Relaxed structures: amorphous C55B25N15Si5 at 3.049 g/cm³

A learned potential made each cell by melting and quenching, and DFT then relaxed it at 0 K.

A cell of the glass, at a fixed density (25 B, 55 C, 15 N and 5 Si atoms), relaxed in r2SCAN+rVV10:
100
Lattice="8.87 0 0 0 8.87 0 0 0 8.87" pbc="T T T"
B 6.516 7.275 0.027
C 0.971 1.631 0.132
B 2.037 0.423 0.185
C 4.154 3.023 0.338
C 4.196 1.566 0.377
N 7.302 1.893 0.501
C 0.242 4.167 0.458
C 1.739 4.547 0.47
C 5.387 8.306 0.528
N 1.108 8.043 0.645
Si 8.455 0.607 0.725
N 7.793 6.58 0.789
B 7.787 5.083 0.905
B 0.843 2.878 1.004
C 6.371 4.239 1.115
C 3.329 6.894 1.067
C 3.292 0.787 1.252
B 4.145 8.245 1.424
B 7.002 2.836 1.457
C 4.011 3.506 1.678
B 2.018 7.52 1.673
B 2.472 4.208 1.976
C 5.134 4.581 1.955
B 4.199 5.98 2.147
N 8.071 8.832 2.204
Si 7.945 7.188 2.417
B 8.607 4.857 2.548
C 2.809 1.252 2.639
C 1.12 3.08 2.561
C 7.455 2.529 2.86
N 0.313 6.076 2.933
C 1.498 1.78 2.976
N 3.071 5.234 2.997
C 5.086 7.088 3.033
B 3.784 2.436 3.086
C 8.562 3.501 3.223
N 1.988 7.84 3.186
C 4.615 8.381 3.174
B 7.957 0.997 3.278
C 5.199 1.887 3.413
C 5.556 4.323 3.419
C 5.545 0.595 3.533
C 6.491 6.84 3.518
B 3.116 8.845 3.524
C 6.198 2.937 3.711
Si 1.893 6.189 3.883
C 0.622 1.154 3.956
B 4.028 4.539 4.133
B 6.348 5.405 4.083
C 6.854 0.398 4.254
N 3.366 3.238 4.33
B 1.286 8.685 4.528
C 6.941 7.809 4.727
C 8.365 3.337 4.799
N 2.734 0.163 5.12
C 0.535 2.224 5.06
C 6.902 2.848 5.083
N 1.348 4.964 5.073
C 3.273 6.632 5.127
Si 1.968 3.387 5.225
N 4.11 5.651 5.31
C 6.799 1.361 5.425
B 0.034 4.682 5.401
C 8.144 7.189 5.432
C 6.597 5.186 5.629
C 0.583 7.719 5.609
C 5.774 7.534 5.678
B 5.409 6.095 5.915
C 3.464 7.897 5.865
C 4.858 8.456 5.927
C 7.833 5.917 6.027
B 5.414 1.062 6.192
C 6.324 3.8 6.162
C 0.22 1.549 6.323
C 7.875 0.978 6.351
N 4.413 2.124 6.385
Si 2.965 1.343 6.532
B 4.865 3.401 6.746
C 1.334 7.235 6.714
N 2.024 2.939 7.016
C 8.609 5.474 7.126
C 2.718 7.682 7.197
C 7.271 0.267 7.411
B 0.962 2.031 7.536
C 6.032 0.893 7.623
C 6.902 3.58 7.558
C 0.862 6.219 7.572
N 2.599 0.151 7.688
B 2.543 4.001 7.962
C 4.151 4.064 8.034
B 8.224 4.335 8.047
B 6.822 2.183 8.107
C 2.028 5.528 8.232
C 4.464 5.588 8.188
C 5.798 5.923 8.236
N 7.755 8.25 8.293
C 3.214 6.485 8.389
C 6.522 4.637 8.57
C 5.188 0.62 8.727
B 0.064 7.295 8.784

A cell of the glass, at a fixed density (25 B, 55 C, 15 N and 5 Si atoms), relaxed in r2SCAN+rVV10:
100
Lattice="8.87 0 0 0 8.87 0 0 0 8.87" pbc="T T T"
C 3.099 3.076 0.185
C 0.082 7.785 0.24
C 5.285 3.409 0.277
B 0.813 2.064 0.439
B 5.787 8.173 0.424
B 1.238 0.135 0.465
B 3.76 0.647 0.482
C 5.854 1.924 0.464
C 7.472 8.493 0.485
C 7.206 4.86 0.635
B 1.573 5.616 0.666
C 0.244 6.384 0.774
N 2.78 6.199 0.982
C 3.347 3.567 1.501
C 4.714 4.068 1.55
C 6.532 5.802 1.516
N 0.107 2.758 1.581
B 5.057 5.659 1.74
C 7.602 0.164 1.918
B 1.057 3.946 1.928
C 3.834 0.855 2.016
B 6.331 1.405 1.959
Si 7.698 3.811 1.988
C 1.413 0.862 2.128
C 5.512 8.072 2.109
B 3.053 6.896 2.201
C 8.739 6.302 2.251
C 7.322 6.593 2.26
B 0.307 8.701 2.252
C 2.45 3.77 2.473
C 4.551 6.949 2.458
C 5.144 0.567 2.647
C 2.719 0.774 2.734
B 0.275 1.772 2.662
C 6.905 7.916 2.732
N 6.498 2.808 2.848
N 0.147 4.857 2.758
B 5.127 3.412 2.864
C 0.586 7.34 3.029
C 2.019 7.047 3.305
C 2.981 4.2 3.765
N 8.539 2.138 3.954
N 4.275 3.569 4.02
B 4.644 6.654 3.95
C 5.23 0.547 4.141
B 7.204 2.637 4.143
C 2.793 0.597 4.185
B 2.619 5.761 4.191
C 7.327 8.184 4.234
B 0.614 4.868 4.276
N 5.763 5.818 4.344
B 8.856 7.933 4.357
C 2.424 7.91 4.481
C 6.363 0.215 4.905
C 4.097 0.805 4.851
C 1.98 4.383 4.883
C 3.556 7.029 4.944
C 1.942 1.476 5.01
B 0.653 2.196 4.985
Si 7.14 6.482 5.013
Si 5.319 4.384 5.065
N 8.397 5.308 5.061
N 6.706 3.427 5.245
C 1.17 7.959 5.357
B 7.832 4.19 5.8
B 1.271 0.492 6.093
C 3.967 1.029 6.246
B 3.46 6.264 6.165
C 6.339 0.457 6.319
C 2.52 1.461 6.403
C 2.301 4 6.39
C 0.376 2.565 6.494
N 4.483 5.147 6.481
N 6.86 6.474 6.679
B 1.218 7.397 6.74
C 0.107 1.132 6.896
C 7.579 0.581 7.005
C 1.8 2.705 6.995
B 3.713 3.995 6.981
C 5.104 0.76 7.065
C 8.351 3.65 7.102
N 2.384 6.495 7.188
B 1.637 5.125 7.355
Si 5.669 5.765 7.635
B 7.904 6.604 7.595
N 0.094 7.553 7.631
C 7.226 3.175 7.893
C 0.196 4.705 7.867
C 4.144 3.294 8.232
C 7.713 0.738 8.444
C 0.262 1.077 8.4
C 7.02 2.024 8.528
C 1.802 2.945 8.523
C 6.335 4.218 8.494
N 4.97 7.031 8.513
C 5.091 0.751 8.605
Si 3.276 7.207 8.597
C 8.213 5.617 8.739
C 1.277 4.32 8.788
N 2.64 8.752 8.835

A cell of the glass, at a fixed density (25 B, 55 C, 15 N and 5 Si atoms), relaxed in r2SCAN+rVV10:
100
Lattice="8.87 0 0 0 8.87 0 0 0 8.87" pbc="T T T"
C 2.75 6.05 0.002
B 4.569 4.066 0.073
C 6.668 7.176 0.253
C 1.235 5.959 0.538
C 4.245 7.994 0.456
C 7.382 2.643 0.62
C 5.978 0.732 0.707
C 3.537 0.469 0.784
C 5.574 5.038 0.792
C 7.96 3.96 0.929
C 1.139 7.438 0.928
B 0.209 0.876 0.969
C 4.644 1.502 0.992
C 5.673 8.143 0.993
C 3.561 6.775 1.08
C 8.708 8.212 1.284
C 7.002 1.58 1.439
C 1.802 2.908 1.516
B 0.576 3.934 1.508
B 6.623 4.306 1.694
N 1.034 5.254 1.734
C 4.597 5.854 1.667
C 2.604 0.376 1.929
C 1.245 1.537 1.919
B 2.376 7.632 1.956
C 4.259 1.981 2.531
B 3.029 3.196 2.51
N 5.563 8.063 2.479
C 8.192 8.079 2.786
C 6.796 1.491 2.937
C 5.977 3.674 2.904
B 4.26 5.104 2.899
B 5.323 6.682 2.865
C 3.244 1.003 3.007
B 6.74 8.758 3.026
C 5.53 2.314 3.329
Si 1.665 5.485 3.295
B 0.506 1.715 3.408
N 6.433 5.858 3.406
C 3.088 4.374 3.53
N 2.28 7.166 3.462
Si 8.014 6.4 3.629
C 0.192 0.037 3.772
C 7.855 2.187 3.791
C 5.681 4.686 3.788
N 0.245 5.137 4.107
N 2.603 0.871 4.226
B 1.546 8.274 4.226
Si 3.902 6.952 4.45
B 1.601 2.099 4.701
C 7.22 2.896 4.843
C 5.688 2.657 4.877
B 8.259 0.669 4.968
C 3.53 4.242 4.987
C 5.127 4.073 5.075
N 4.141 8.39 5.337
N 6.926 0.012 5.374
B 3.5 0.733 5.365
N 7.994 6.736 5.367
B 8.599 5.099 5.522
C 2.644 3.155 5.624
C 3.425 5.673 5.7
N 1.477 7.828 5.692
C 7.574 3.928 5.846
C 6.898 7.49 5.771
N 0.516 1.311 5.929
C 5.296 1.964 6.173
C 3.603 1.998 6.316
B 0.272 7.021 6.252
B 1.311 0.189 6.426
C 5.965 0.618 6.428
B 2.177 6.489 6.378
B 1.56 3.983 6.493
B 5.936 4.423 6.451
C 5.887 7.083 6.527
C 0.904 5.42 6.687
B 4.883 8.257 6.655
B 4.155 5.462 7.067
C 5.673 5.818 7.228
B 0.432 2.014 7.291
B 7.442 3.757 7.366
B 5.665 2.889 7.509
N 0.98 3.251 7.567
C 3.407 1.956 7.809
C 2.608 7.083 7.785
C 0.015 7.199 7.832
C 1.548 0.276 7.943
C 3.792 8.156 7.854
Si 6.961 0.637 7.996
N 7.122 2.473 8.1
C 0.231 5.707 8.147
C 3.004 0.607 8.268
N 3.357 4.758 8.294
N 0.358 1.071 8.378
C 1.356 7.78 8.351
C 7.812 4.887 8.471
Si 2.351 3.205 8.598
C 6.43 5.79 8.637
C 4.53 2.539 8.723
C 7.836 7.831 8.743

A cell of the glass, at a fixed density (25 B, 55 C, 15 N and 5 Si atoms), relaxed in r2SCAN+rVV10:
100
Lattice="8.87 0 0 0 8.87 0 0 0 8.87" pbc="T T T"
C 8.453 5.038 0.222
N 2.973 8.449 0.192
C 5.983 0.39 0.32
C 7.593 3.797 0.25
B 7.662 6.471 0.63
C 6.058 6.67 0.624
C 8.327 2.708 0.79
B 1.485 8.369 0.757
C 8.303 1.235 1.028
C 1.653 2.214 0.996
C 2.495 4.705 0.964
C 5.53 4.295 1.062
C 2.893 6.165 1.135
C 0.919 0.911 1.245
C 0.634 3.233 1.205
C 0.884 4.64 1.156
B 3.661 8.818 1.39
N 3.81 1.385 1.536
B 5.812 8.152 1.456
C 5.384 5.694 1.579
C 1.688 6.94 1.752
N 6.222 1.949 1.854
B 6.281 3.369 1.948
B 0.611 5.923 1.995
B 2.777 2.316 2.112
C 4.068 6.286 2.113
C 2.934 3.863 2.23
B 4.949 1.624 2.317
N 8.065 6.4 2.251
C 4.358 7.793 2.269
B 7.392 1.194 2.356
N 6.885 8.54 2.628
B 8.103 7.746 2.765
Si 6.641 5.622 2.98
Si 0.882 0.951 3.064
N 6.873 3.941 3.347
C 2.902 4.504 3.424
B 1.531 7.022 3.392
N 0.418 8.195 3.513
C 8.299 1.9 3.557
B 8.345 3.466 3.597
C 3.648 5.785 3.57
C 2.47 1.576 3.69
C 3.972 8.1 3.713
C 4.772 1.357 3.763
C 3.573 0.588 4.138
C 2.97 7.055 4.1
Si 5.903 8.247 4.133
C 0.482 4.309 4.453
N 6.159 6.458 4.461
C 2.051 3.864 4.612
C 0.774 5.859 4.607
B 7.625 1.504 4.826
C 5.183 2.137 4.751
C 2.392 2.474 4.779
B 6.073 3.392 4.791
B 4.813 5.764 4.876
B 8.836 8.146 5.006
N 8.57 6.681 5.117
N 7.268 0.075 5.169
N 5.226 4.425 5.421
C 2.774 6.995 5.609
C 3.5 0.613 5.657
N 7.264 2.676 5.679
N 0.97 0.067 5.825
C 2.543 4.518 5.85
C 1.82 5.854 5.764
B 8.461 3.655 5.907
B 2.32 8.417 5.95
C 4.587 1.649 6
Si 7.203 6.178 5.965
C 3.032 1.962 6.057
C 4.122 6.636 6.146
B 4.059 4.289 6.288
B 7.123 8.81 6.631
N 0.609 3.089 6.791
N 7.593 4.676 6.806
Si 0.676 1.367 6.973
C 5.479 1.601 7.129
C 6.813 2.299 7.079
B 1.665 4.116 7.13
C 1.141 5.751 7.104
C 6.919 7.408 7.35
C 7.747 1.109 7.436
C 2.51 1.66 7.514
C 4.397 6.804 7.505
B 8.745 5.187 7.604
C 4.177 4.06 7.827
C 6.732 3.698 7.864
C 1.612 6.821 7.937
C 5.707 6.903 8.089
B 3.49 0.631 8.208
C 5.058 0.841 8.197
C 0.702 7.689 8.445
C 2.858 3.945 8.55
C 5.362 4.041 8.472
B 3.079 6.975 8.539
C 8.088 7.692 8.541
C 2.383 2.625 8.603
B 7.526 0.379 8.823
